Relaxed structures from a DFT study of Se on Si's site at the quadruple Shockley stacking fault (4,4) on (0001) in SiC (P63mc); 4H polytype

They can include metastable forms, forms that only their symmetry keeps from distorting, and reference structures, such as a clean host or a free molecule. Many lattices were held, and may come from another functional. Learned potentials proposed many of the starting structures, and made any amorphous part.

A periodic cell with the fault and a point defect at one site (144 C, 1 Se and 143 Si atoms), relaxed in r2SCAN:
288
Lattice="9.2277 -5.3276 0 0 10.6552 0 0 0 30.1986" pbc="T T T"
Si 4.614 -2.664 0.01
Si 7.69 -2.664 0.01
Si 0 0 0.01
Si 3.076 0 0.01
Si 6.152 0 0.01
Si 1.538 2.664 0.01
Si 4.614 2.664 0.01
Si 7.69 2.664 0.01
Si 0 5.328 0.01
Si 3.076 5.328 0.01
Si 6.152 5.328 0.01
Si 1.538 7.991 0.01
C 4.614 -2.664 1.901
C 7.69 -2.664 1.901
C 0 0 1.9
C 3.076 -0.001 1.901
C 6.152 -0.001 1.9
C 1.538 2.663 1.901
C 4.614 2.663 1.901
C 7.69 2.664 1.9
C 0 5.327 1.9
C 3.076 5.327 1.9
C 6.152 5.327 1.9
C 1.538 7.991 1.901
Si 6.152 -3.552 2.523
Si 1.538 -0.888 2.523
Si 4.614 -0.888 2.523
Si 7.69 -0.888 2.523
Si 0 1.775 2.523
Si 3.076 1.775 2.523
Si 6.152 1.775 2.523
Si 1.538 4.44 2.523
Si 4.614 4.44 2.523
Si 7.69 4.439 2.523
Si 0 7.103 2.523
Si 3.076 7.103 2.523
C 6.152 -3.552 4.407
C 1.538 -0.889 4.407
C 4.615 -0.889 4.407
C 7.69 -0.889 4.408
C 0 1.775 4.407
C 3.076 1.775 4.407
C 6.152 1.775 4.407
C 1.538 4.439 4.407
C 4.614 4.439 4.407
C 7.69 4.439 4.408
C 0 7.103 4.407
C 3.076 7.103 4.408
Si 7.69 -4.441 5.037
Si 3.076 -1.776 5.036
Si 6.152 -1.777 5.038
Si 1.538 0.887 5.037
Si 4.614 0.887 5.037
Si 7.69 0.887 5.038
Si 0.001 3.551 5.036
Si 3.076 3.551 5.037
Si 6.151 3.551 5.036
Si 1.538 6.215 5.037
Si 4.614 6.215 5.037
Si 0 8.878 5.038
C 3.076 -1.775 6.925
C 6.153 -1.777 6.929
C 1.538 0.887 6.928
C 4.614 0.887 6.928
C 7.691 0.887 6.929
C 0.002 3.55 6.925
C 3.076 3.551 6.928
C 6.15 3.55 6.925
C 1.538 6.216 6.929
C 4.614 6.216 6.929
C 7.689 6.214 6.929
C -0.001 8.878 6.929
Si 1.538 -0.889 7.55
Si 4.615 -0.889 7.55
Si 7.693 -0.891 7.549
Si 0 1.775 7.55
Si 6.152 1.775 7.55
Si 1.538 4.439 7.55
Si 4.614 4.439 7.55
Si 7.687 4.437 7.549
Si 3.076 7.107 7.549
Si 6.152 -3.552 7.554
Si 3.076 1.775 7.55
Si 0 7.103 7.554
C 6.152 -3.552 9.442
C 4.616 -0.888 9.435
C 7.697 -0.893 9.432
C -0.001 1.773 9.435
C 3.076 1.776 9.436
C 6.153 1.774 9.435
C 1.539 4.441 9.435
C 4.613 4.441 9.435
C 7.682 4.435 9.432
C 0 7.103 9.442
C 3.076 7.112 9.432
C 1.536 9.767 9.435
Si 4.614 -2.661 10.066
Si 7.692 -2.666 10.066
Si 3.076 -0.002 10.058
Si 6.162 -0.006 10.051
Si 1.537 2.664 10.058
Si 4.616 2.664 10.058
Si 7.688 2.662 10.066
Si 0.003 5.326 10.066
Si 3.076 5.339 10.051
Si 6.149 5.326 10.066
Si 9.218 5.321 10.05
Si 1.538 7.994 10.066
C 3.076 -0.001 11.947
C 6.17 -0.011 11.928
C 1.538 2.664 11.947
C 4.614 2.664 11.947
C 3.076 5.348 11.928
C 9.209 5.316 11.928
C 4.615 -2.659 11.956
C 7.694 -2.668 11.956
C 7.686 2.66 11.956
C 0.005 5.326 11.956
C 6.147 5.326 11.956
C 1.537 7.996 11.956
Si 1.515 0.874 12.533
Si 4.637 0.875 12.534
Si 3.076 3.578 12.534
Si 3.076 -1.774 12.584
Si 6.158 -1.779 12.581
Si 7.695 0.884 12.581
Si 9.222 3.549 12.581
Si 0.002 3.551 12.584
Si 6.15 3.551 12.584
Si 1.539 6.222 12.581
Si 4.613 6.222 12.581
Si 7.685 6.211 12.581
C 1.38 0.796 14.384
C 4.771 0.798 14.386
C 3.077 3.733 14.386
C 3.076 -1.769 14.477
C 6.169 -1.79 14.472
C 7.71 0.88 14.472
C 0.006 3.549 14.477
C 6.147 3.548 14.477
C 9.211 3.537 14.473
C 1.535 6.237 14.472
C 4.618 6.237 14.473
C 7.669 6.209 14.472
Si 6.152 -3.551 15.11
Si 9.191 -3.556 15.111
Si 4.636 -0.918 15.111
Si 7.695 -0.891 15.111
Se 3.076 1.775 15.084
Si 6.189 1.772 15.111
Si 7.685 4.437 15.11
Si 1.524 4.474 15.111
Si 4.63 4.474 15.111
Si 0.001 7.104 15.11
Si 3.076 7.11 15.111
Si 1.516 9.737 15.111
C 6.153 -3.552 17.005
C 1.535 -0.883 17.005
C 4.618 -0.883 17.006
C 7.694 -0.89 17.005
C 0.003 1.77 17.005
C 6.15 1.77 17.006
C 1.545 4.441 17.006
C 4.609 4.441 17.006
C 7.687 4.438 17.004
C 0.001 7.104 17.005
C 3.077 7.108 17.004
C 3.078 1.776 17.323
Si 3.077 -1.771 17.633
Si 6.156 -1.776 17.635
Si 7.692 0.885 17.635
Si 0.005 3.549 17.633
Si 6.149 3.55 17.633
Si 9.225 3.552 17.635
Si 1.54 6.219 17.635
Si 4.613 6.218 17.635
Si 7.689 6.213 17.635
Si 1.524 0.879 17.689
Si 4.63 0.879 17.689
Si 3.077 3.57 17.689
C 3.077 -1.772 19.52
C 6.157 -1.777 19.523
C 7.694 0.885 19.523
C 0.004 3.55 19.52
C 6.149 3.55 19.52
C 9.224 3.551 19.523
C 1.54 6.22 19.523
C 4.613 6.22 19.523
C 7.687 6.212 19.523
C 1.516 0.875 19.566
C 4.637 0.875 19.566
C 3.077 3.578 19.566
Si 4.616 -2.66 20.149
Si 7.693 -2.667 20.149
Si 7.688 2.661 20.149
Si 0.005 5.327 20.149
Si 6.149 5.327 20.149
Si 1.537 7.995 20.149
Si 3.077 0 20.164
Si 6.166 -0.008 20.172
Si 1.539 2.664 20.164
Si 4.615 2.664 20.164
Si 3.077 5.344 20.172
Si 9.215 5.32 20.171
C 4.615 -2.661 22.037
C 7.692 -2.665 22.037
C 3.076 -0.002 22.048
C 1.537 2.665 22.048
C 4.616 2.665 22.048
C 7.688 2.662 22.037
C 0.003 5.327 22.037
C 6.15 5.327 22.037
C 1.538 7.994 22.037
C 6.161 -0.005 22.053
C 3.076 5.338 22.053
C 9.219 5.323 22.053
Si 6.152 -3.552 22.662
Si 4.617 -0.888 22.669
Si 7.696 -0.891 22.669
Si -0.001 1.774 22.669
Si 3.076 1.776 22.669
Si 6.154 1.774 22.669
Si 1.539 4.442 22.669
Si 4.613 4.442 22.669
Si 7.685 4.437 22.669
Si 0 7.104 22.662
Si 3.076 7.11 22.67
Si 1.536 9.767 22.669
C 6.152 -3.552 24.549
C 0 7.104 24.549
C 1.537 -0.888 24.553
C 4.615 -0.888 24.553
C 7.693 -0.89 24.554
C -0.001 1.775 24.553
C 3.076 1.776 24.553
C 6.153 1.775 24.553
C 1.538 4.441 24.553
C 4.614 4.441 24.553
C 7.687 4.438 24.554
C 3.076 7.108 24.554
Si 3.076 -1.774 25.183
Si 6.153 -1.776 25.181
Si 1.538 0.888 25.182
Si 4.614 0.888 25.182
Si 7.691 0.887 25.181
Si 0.002 3.551 25.183
Si 3.076 3.552 25.182
Si 6.151 3.551 25.183
Si 9.227 3.551 25.181
Si 1.538 6.217 25.181
Si 4.614 6.217 25.181
Si 7.689 6.215 25.181
C 7.689 -4.44 27.071
C 3.076 -1.775 27.073
C 6.152 -1.776 27.072
C 1.538 0.888 27.072
C 4.614 0.888 27.072
C 7.69 0.888 27.071
C 0.001 3.551 27.073
C 3.076 3.552 27.072
C 6.151 3.551 27.073
C 1.538 6.216 27.072
C 4.614 6.216 27.072
C 0 8.879 27.071
Si 6.152 -3.552 27.694
Si 1.538 -0.888 27.694
Si 4.614 -0.888 27.694
Si 7.69 -0.888 27.694
Si 0 1.776 27.694
Si 3.076 1.776 27.694
Si 6.152 1.776 27.694
Si 1.538 4.44 27.694
Si 4.614 4.44 27.694
Si 7.689 4.44 27.694
Si 0 7.104 27.694
Si 3.076 7.104 27.694
C 6.152 -3.552 29.579
C 1.538 -0.888 29.579
C 4.614 -0.888 29.579
C 7.69 -0.888 29.579
C 0 1.776 29.579
C 3.076 1.776 29.579
C 6.152 1.776 29.579
C 1.538 4.44 29.579
C 4.614 4.44 29.579
C 7.69 4.44 29.579
C 0 7.103 29.579
C 3.076 7.104 29.579

A periodic cell with the fault and a point defect at one site (144 C, 1 Se and 143 Si atoms), relaxed in r2SCAN:
288
Lattice="9.2277 -5.3276 0 0 10.6552 0 0 0 30.1986" pbc="T T T"
Si 7.689 -2.665 0.007
Si 3.075 -0.001 0.007
Si 6.151 -0.001 0.007
Si 9.226 -0.001 0.007
Si 1.537 2.663 0.007
Si 4.613 2.663 0.007
Si 7.689 2.663 0.007
Si 3.075 5.326 0.007
Si 6.151 5.326 0.007
Si 9.227 5.326 0.008
Si 1.537 7.99 0.007
Si 4.613 7.99 0.007
C 7.687 -2.666 1.898
C 3.073 -0.002 1.898
C 6.149 -0.002 1.898
C 9.225 -0.002 1.898
C 1.535 2.662 1.898
C 4.611 2.662 1.898
C 7.687 2.662 1.898
C 3.073 5.326 1.898
C 6.149 5.326 1.898
C 9.225 5.326 1.898
C 1.535 7.989 1.898
C 4.611 7.989 1.898
Si 9.225 -3.554 2.522
Si 4.611 -0.891 2.522
Si 7.687 -0.89 2.522
Si 3.073 1.774 2.522
Si 6.149 1.773 2.522
Si 9.225 1.774 2.522
Si 1.535 4.438 2.522
Si 4.61 4.438 2.522
Si 7.687 4.437 2.522
Si 3.073 7.101 2.522
Si 6.149 7.101 2.522
Si 1.535 9.765 2.522
C 9.223 -3.555 4.407
C 4.609 -0.891 4.407
C 7.685 -0.891 4.407
C 3.071 1.773 4.407
C 6.147 1.772 4.406
C 9.223 1.773 4.407
C 1.533 4.437 4.407
C 4.608 4.437 4.406
C 7.684 4.436 4.407
C 3.071 7.1 4.407
C 6.147 7.1 4.407
C 1.533 9.764 4.407
Si 6.147 -1.779 5.039
Si 9.223 -1.779 5.038
Si 1.533 0.884 5.038
Si 4.608 0.884 5.038
Si 7.685 0.885 5.039
Si 3.07 3.548 5.038
Si 6.145 3.547 5.035
Si 9.223 3.548 5.038
Si 1.533 6.212 5.039
Si 4.609 6.212 5.039
Si 7.684 6.212 5.038
Si 3.071 8.876 5.038
C 6.145 -1.78 6.931
C 9.22 -1.78 6.929
C 1.53 0.883 6.93
C 4.606 0.882 6.929
C 7.683 0.883 6.931
C 3.067 3.547 6.929
C 6.14 3.545 6.924
C 9.22 3.547 6.929
C 1.531 6.211 6.931
C 4.607 6.211 6.931
C 7.682 6.211 6.929
C 3.069 8.875 6.928
Si 7.676 4.431 7.546
Si 9.22 -3.556 7.553
Si 4.605 -0.893 7.555
Si 7.683 -0.893 7.554
Si 3.067 1.771 7.554
Si 6.143 1.77 7.553
Si 9.22 1.772 7.556
Si 1.53 4.434 7.555
Si 4.605 4.434 7.553
Si 3.068 7.1 7.554
Si 6.145 7.099 7.556
Si 1.531 9.762 7.553
C 9.217 -3.559 9.438
C 4.604 -0.893 9.442
C 7.684 -0.895 9.44
C 3.066 1.77 9.442
C 6.141 1.768 9.439
C 9.219 1.77 9.444
C 1.529 4.433 9.442
C 4.601 4.434 9.439
C 7.667 4.426 9.425
C 3.067 7.102 9.44
C 6.143 7.098 9.444
C 1.527 9.762 9.438
Si 9.201 5.312 10.046
Si 7.683 -2.671 10.07
Si 3.064 -0.005 10.07
Si 6.146 -0.01 10.062
Si 9.22 -0.006 10.07
Si 1.527 2.655 10.07
Si 4.604 2.658 10.065
Si 7.677 2.656 10.066
Si 3.065 5.327 10.062
Si 6.139 5.32 10.066
Si 1.529 7.989 10.07
Si 4.605 7.988 10.07
C 6.152 -0.013 11.947
C 3.065 5.334 11.947
C 9.184 5.302 11.908
C 7.684 -2.672 11.959
C 3.063 -0.001 11.963
C 9.222 -0.007 11.958
C 1.531 2.652 11.963
C 4.606 2.659 11.958
C 7.674 2.651 11.954
C 6.133 5.32 11.954
C 1.529 7.99 11.959
C 4.605 7.99 11.958
Si 6.147 -1.785 12.584
Si 9.223 -1.783 12.589
Si 1.478 0.853 12.555
Si 4.62 0.878 12.554
Si 7.686 0.879 12.585
Si 6.147 3.549 12.587
Si 9.207 3.541 12.58
Si 3.07 3.561 12.554
Si 1.528 6.216 12.584
Si 4.604 6.217 12.585
Si 7.671 6.203 12.58
Si 3.068 8.879 12.589
C 1.239 0.716 14.353
C 4.774 0.838 14.438
C 3.112 3.714 14.439
C 3.069 -1.766 14.479
C 6.158 -1.781 14.473
C 7.712 0.869 14.473
C 0.005 3.541 14.479
C 9.195 3.501 14.47
C 6.153 3.553 14.477
C 1.537 6.222 14.473
C 4.609 6.243 14.473
C 7.63 6.213 14.47
Si 9.171 -3.58 15.087
Si 4.628 -0.911 15.114
Si 7.694 -0.896 15.107
Se 3.112 1.796 15.111
Si 6.211 1.783 15.118
Si 9.226 1.758 15.104
Si 7.688 4.439 15.098
Si 1.525 4.462 15.114
Si 4.65 4.487 15.117
Si 3.071 7.111 15.107
Si 6.135 7.111 15.104
Si 1.485 9.733 15.087
C 6.157 -3.543 17.002
C 1.54 -0.883 16.991
C 4.622 -0.879 17.005
C 7.699 -0.886 17.002
C 0.005 1.775 16.991
C 6.174 1.78 17.008
C 1.55 4.442 17.005
C 7.696 4.443 16.997
C 4.629 4.457 17.008
C 0.01 7.103 17.002
C 3.082 7.11 17.002
C 3.119 1.8 17.18
Si 7.695 -4.437 17.624
Si 3.077 -1.768 17.624
Si 6.162 -1.772 17.631
Si 1.527 0.882 17.637
Si 7.707 0.887 17.634
Si 0.008 3.549 17.624
Si 6.164 3.559 17.632
Si 1.546 6.223 17.63
Si 4.623 6.231 17.634
Si 0.005 8.882 17.624
Si 4.662 0.883 17.667
Si 3.096 3.595 17.667
C 7.695 -4.437 19.514
C 3.081 -1.77 19.513
C 6.161 -1.772 19.518
C 1.542 0.89 19.522
C 4.636 0.885 19.542
C 7.701 0.888 19.521
C 0.008 3.553 19.513
C 3.085 3.572 19.542
C 6.159 3.555 19.518
C 1.546 6.221 19.518
C 4.62 6.225 19.521
C 0.005 8.883 19.514
Si 4.62 -2.656 20.145
Si 7.698 -2.662 20.142
Si 0.002 0.001 20.146
Si 3.084 0.002 20.147
Si 1.544 2.669 20.147
Si 7.697 2.666 20.144
Si 0.01 5.329 20.144
Si 6.158 5.332 20.144
Si 1.543 7.997 20.142
Si 6.17 -0.002 20.159
Si 4.624 2.67 20.153
Si 3.083 5.344 20.159
C 4.618 -2.659 22.032
C 7.695 -2.662 22.03
C 0.003 0.002 22.032
C 3.081 0.003 22.033
C 6.161 0 22.041
C 1.543 2.666 22.033
C 4.62 2.667 22.037
C 7.694 2.666 22.031
C 0.006 5.329 22.031
C 3.081 5.336 22.041
C 6.156 5.33 22.031
C 1.542 7.995 22.03
Si 6.156 -3.549 22.657
Si 1.542 -0.886 22.658
Si 4.619 -0.885 22.66
Si 7.697 -0.888 22.661
Si 0.004 1.777 22.658
Si 3.08 1.778 22.659
Si 6.158 1.778 22.661
Si 1.543 4.443 22.66
Si 4.619 4.444 22.661
Si 7.693 4.441 22.658
Si 0.005 7.105 22.657
Si 3.08 7.11 22.661
C 6.154 -3.551 24.542
C 1.54 -0.887 24.543
C 4.616 -0.887 24.545
C 7.694 -0.888 24.546
C 0.002 1.777 24.543
C 3.078 1.777 24.544
C 6.155 1.777 24.546
C 1.54 4.441 24.545
C 4.617 4.441 24.545
C 7.692 4.44 24.543
C 0.003 7.104 24.543
C 3.078 7.107 24.546
Si 7.692 -4.439 25.174
Si 3.078 -1.774 25.176
Si 6.154 -1.775 25.175
Si 1.54 0.889 25.174
Si 4.616 0.889 25.175
Si 7.693 0.888 25.175
Si 0.003 3.552 25.176
Si 3.078 3.553 25.175
Si 6.154 3.553 25.176
Si 1.54 6.217 25.175
Si 4.616 6.217 25.175
Si 0.002 8.88 25.174
C 7.691 -4.44 27.065
C 3.076 -1.776 27.067
C 6.152 -1.776 27.066
C 1.539 0.888 27.065
C 4.614 0.888 27.066
C 7.691 0.888 27.066
C 0.001 3.551 27.067
C 3.077 3.552 27.066
C 6.153 3.552 27.066
C 1.539 6.216 27.066
C 4.615 6.216 27.066
C 0.001 8.879 27.065
Si 6.152 -3.552 27.69
Si 1.538 -0.888 27.69
Si 4.614 -0.888 27.69
Si 7.69 -0.888 27.69
Si 0.001 1.775 27.69
Si 3.076 1.776 27.69
Si 6.152 1.776 27.69
Si 1.538 4.439 27.69
Si 4.614 4.439 27.69
Si 7.69 4.439 27.69
Si 0.001 7.103 27.69
Si 3.076 7.103 27.69
C 4.613 -0.889 29.574
C 7.689 -0.889 29.574
C -0.001 1.775 29.575
C 3.075 1.775 29.574
C 6.151 1.775 29.574
C 1.537 4.439 29.575
C 4.613 4.439 29.574
C 7.689 4.439 29.574
C -0.001 7.103 29.574
C 3.075 7.102 29.574
C 6.151 7.102 29.575
C 1.537 9.766 29.575

A periodic cell with the fault and a point defect at one site (144 C, 1 Se and 143 Si atoms), relaxed in r2SCAN:
288
Lattice="9.2277 -5.3276 0 0 10.6552 0 0 0 30.1986" pbc="T T T"
Si 4.614 -2.664 0.007
Si 7.689 -2.664 0.007
Si 0 0 0.007
Si 3.076 0 0.007
Si 6.152 0 0.007
Si 1.538 2.664 0.007
Si 4.614 2.664 0.007
Si 7.689 2.664 0.007
Si 0 5.328 0.007
Si 3.076 5.328 0.007
Si 6.152 5.328 0.007
Si 1.538 7.992 0.007
C 4.615 -2.664 1.898
C 7.691 -2.664 1.898
C 0.001 -0.001 1.898
C 3.077 0 1.898
C 6.153 0 1.898
C 1.539 2.663 1.898
C 4.615 2.663 1.898
C 7.691 2.663 1.898
C 0.001 5.327 1.898
C 3.077 5.327 1.898
C 6.153 5.327 1.898
C 1.539 7.991 1.898
Si 6.153 -3.552 2.522
Si 1.539 -0.889 2.522
Si 4.615 -0.888 2.522
Si 7.691 -0.889 2.522
Si 0.001 1.775 2.521
Si 3.077 1.775 2.522
Si 6.153 1.775 2.522
Si 1.54 4.439 2.521
Si 4.615 4.439 2.522
Si 7.691 4.439 2.522
Si 0.001 7.103 2.522
Si 3.077 7.103 2.522
C 6.154 -3.553 4.406
C 1.54 -0.89 4.406
C 4.616 -0.889 4.406
C 7.693 -0.89 4.406
C 0.003 1.773 4.405
C 3.078 1.774 4.406
C 6.154 1.774 4.406
C 1.541 4.439 4.406
C 4.616 4.439 4.406
C 7.692 4.438 4.407
C 0.003 7.102 4.406
C 3.078 7.102 4.407
Si 7.692 -4.441 5.037
Si 3.079 -1.777 5.037
Si 6.155 -1.778 5.037
Si 1.541 0.886 5.037
Si 4.617 0.886 5.037
Si 7.693 0.886 5.037
Si 0.005 3.549 5.034
Si 3.079 3.55 5.037
Si 6.154 3.55 5.037
Si 1.541 6.214 5.038
Si 4.617 6.214 5.038
Si 0.003 8.878 5.038
C 7.693 -4.442 6.929
C 3.08 -1.778 6.927
C 6.157 -1.779 6.928
C 1.543 0.885 6.928
C 4.618 0.885 6.928
C 7.695 0.885 6.928
C 0.008 3.547 6.923
C 3.081 3.549 6.928
C 6.155 3.549 6.927
C 1.542 6.213 6.929
C 4.618 6.213 6.93
C 0.004 8.877 6.93
Si 7.7 -0.894 7.546
Si 6.156 -3.554 7.554
Si 1.543 -0.891 7.553
Si 4.618 -0.891 7.551
Si 0.005 1.772 7.551
Si 3.081 1.773 7.553
Si 6.157 1.773 7.551
Si 1.543 4.436 7.551
Si 4.618 4.437 7.553
Si 7.692 4.436 7.552
Si 0.004 7.101 7.554
Si 3.08 7.103 7.552
C 6.157 -3.555 9.442
C 1.544 -0.891 9.439
C 4.621 -0.892 9.436
C 7.708 -0.899 9.424
C 0.007 1.77 9.437
C 3.082 1.772 9.439
C 6.158 1.77 9.436
C 1.546 4.436 9.437
C 4.619 4.436 9.439
C 7.69 4.434 9.437
C 0.005 7.1 9.442
C 3.081 7.104 9.438
Si 6.173 -0.013 10.045
Si 4.62 -2.665 10.068
Si 7.699 -2.67 10.064
Si 3.083 -0.004 10.066
Si 1.544 2.66 10.062
Si 4.621 2.658 10.066
Si 7.693 2.658 10.068
Si 0.009 5.322 10.065
Si 3.083 5.33 10.059
Si 6.155 5.323 10.068
Si 1.543 7.99 10.068
Si 0 10.647 10.058
C 6.189 -0.023 11.91
C 3.083 5.336 11.944
C 9.222 5.315 11.941
C 4.619 -2.663 11.957
C 7.702 -2.675 11.953
C 3.084 0.001 11.958
C 1.542 2.661 11.955
C 4.618 2.656 11.957
C 7.691 2.657 11.957
C 0.014 5.322 11.953
C 6.153 5.322 11.956
C 1.543 7.992 11.957
Si 1.525 0.878 12.549
Si 4.665 0.858 12.547
Si 3.078 3.563 12.55
Si 3.081 -1.775 12.586
Si 6.168 -1.784 12.578
Si 7.704 0.877 12.579
Si 0.003 3.549 12.585
Si 6.153 3.546 12.586
Si 1.544 6.218 12.583
Si 4.619 6.217 12.582
Si 7.689 6.207 12.583
Si 0 8.872 12.581
C 4.887 0.734 14.354
C 1.371 0.83 14.424
C 3.046 3.713 14.429
C 3.079 -1.764 14.477
C 6.179 -1.818 14.469
C 9.226 -1.775 14.476
C 7.741 0.884 14.47
C 6.145 3.544 14.477
C 9.218 3.545 14.471
C 1.54 6.241 14.473
C 4.613 6.226 14.471
C 7.665 6.201 14.473
Si 9.17 -3.546 15.114
Si 4.659 -0.92 15.089
Si 7.69 -0.889 15.1
Se 3.054 1.784 15.11
Si 6.204 1.755 15.09
Si 7.683 4.435 15.106
Si 1.505 4.483 15.116
Si 4.626 4.465 15.114
Si 0.012 7.109 15.105
Si 3.077 7.112 15.106
Si 6.151 7.09 15.105
Si 1.519 9.744 15.112
C 9.207 -3.548 17.007
C 1.528 -0.877 17.004
C 4.61 -0.88 16.992
C 7.683 -0.884 16.998
C 6.145 1.776 16.993
C 9.221 1.785 17.002
C 4.6 4.444 17.005
C 7.679 4.443 17.002
C 1.524 4.455 17.007
C 3.068 7.112 17.002
C 6.141 7.106 17.001
C 3.039 1.8 17.214
Si 3.072 -1.766 17.624
Si 6.146 -1.771 17.625
Si 9.216 -1.769 17.632
Si 4.622 0.884 17.648
Si 7.684 0.892 17.626
Si 6.142 3.551 17.625
Si 9.216 3.557 17.631
Si 1.528 6.231 17.634
Si 4.604 6.224 17.631
Si 7.672 6.217 17.633
Si 1.493 0.886 17.671
Si 3.057 3.593 17.672
C 3.068 -1.767 19.513
C 6.145 -1.771 19.515
C 9.22 -1.771 19.518
C 1.512 0.886 19.547
C 4.612 0.89 19.531
C 7.683 0.892 19.515
C 3.066 3.576 19.548
C 6.141 3.555 19.514
C 9.217 3.557 19.518
C 1.53 6.226 19.521
C 4.604 6.223 19.519
C 7.677 6.218 19.52
Si 4.606 -2.656 20.143
Si 7.681 -2.66 20.145
Si 9.221 0.006 20.145
Si 7.68 2.667 20.143
Si 6.14 5.331 20.145
Si 1.53 8.001 20.145
Si 3.066 0.004 20.15
Si 6.15 0.002 20.151
Si 1.527 2.671 20.155
Si 4.605 2.671 20.151
Si 3.067 5.346 20.162
Si 9.208 5.327 20.161
C 4.607 -2.658 22.031
C 7.683 -2.66 22.032
C 3.069 0.004 22.035
C 6.148 0.003 22.035
C 9.222 0.005 22.032
C 1.53 2.669 22.039
C 4.607 2.668 22.036
C 7.682 2.667 22.031
C 3.068 5.339 22.044
C 6.143 5.33 22.032
C 9.215 5.329 22.043
C 1.531 7.998 22.032
Si 6.145 -3.548 22.657
Si 9.219 -3.548 22.662
Si 1.53 -0.883 22.661
Si 4.609 -0.884 22.66
Si 7.685 -0.885 22.659
Si 3.069 1.78 22.661
Si 6.146 1.779 22.66
Si 9.221 1.781 22.657
Si 1.531 4.446 22.663
Si 4.606 4.445 22.662
Si 7.679 4.442 22.663
Si 3.069 7.112 22.663
C 6.147 -3.549 24.543
C 9.222 -3.549 24.547
C 1.533 -0.885 24.546
C 4.61 -0.885 24.545
C 7.686 -0.886 24.545
C 3.071 1.779 24.546
C 6.147 1.778 24.545
C 9.223 1.779 24.543
C 1.533 4.443 24.547
C 4.609 4.443 24.546
C 7.683 4.441 24.547
C 3.071 7.109 24.547
Si 7.684 -4.437 25.176
Si 3.072 -1.772 25.177
Si 6.148 -1.773 25.175
Si 9.223 -1.773 25.177
Si 1.533 0.891 25.176
Si 4.61 0.891 25.175
Si 7.686 0.891 25.175
Si 3.071 3.555 25.176
Si 6.147 3.554 25.177
Si 9.223 3.554 25.176
Si 1.534 6.22 25.176
Si 4.609 6.219 25.176
C 7.687 -4.438 27.067
C 3.073 -1.774 27.067
C 6.149 -1.774 27.066
C 9.225 -1.774 27.067
C 1.535 0.89 27.067
C 4.611 0.889 27.066
C 7.687 0.89 27.066
C 3.073 3.553 27.067
C 6.149 3.553 27.067
C 9.225 3.553 27.067
C 1.535 6.218 27.067
C 4.611 6.217 27.067
Si 6.149 -3.55 27.69
Si 9.225 -3.55 27.69
Si 1.535 -0.886 27.691
Si 4.612 -0.886 27.69
Si 7.687 -0.886 27.69
Si 3.074 1.777 27.69
Si 6.149 1.777 27.69
Si 9.225 1.778 27.69
Si 1.535 4.441 27.69
Si 4.611 4.441 27.691
Si 7.687 4.441 27.69
Si 3.073 7.105 27.69
C 6.151 -3.551 29.575
C 1.537 -0.888 29.575
C 4.613 -0.888 29.575
C 7.689 -0.888 29.575
C -0.001 1.776 29.575
C 3.076 1.776 29.575
C 6.151 1.776 29.575
C 1.537 4.44 29.575
C 4.613 4.44 29.575
C 7.689 4.44 29.575
C -0.001 7.104 29.575
C 3.075 7.104 29.575
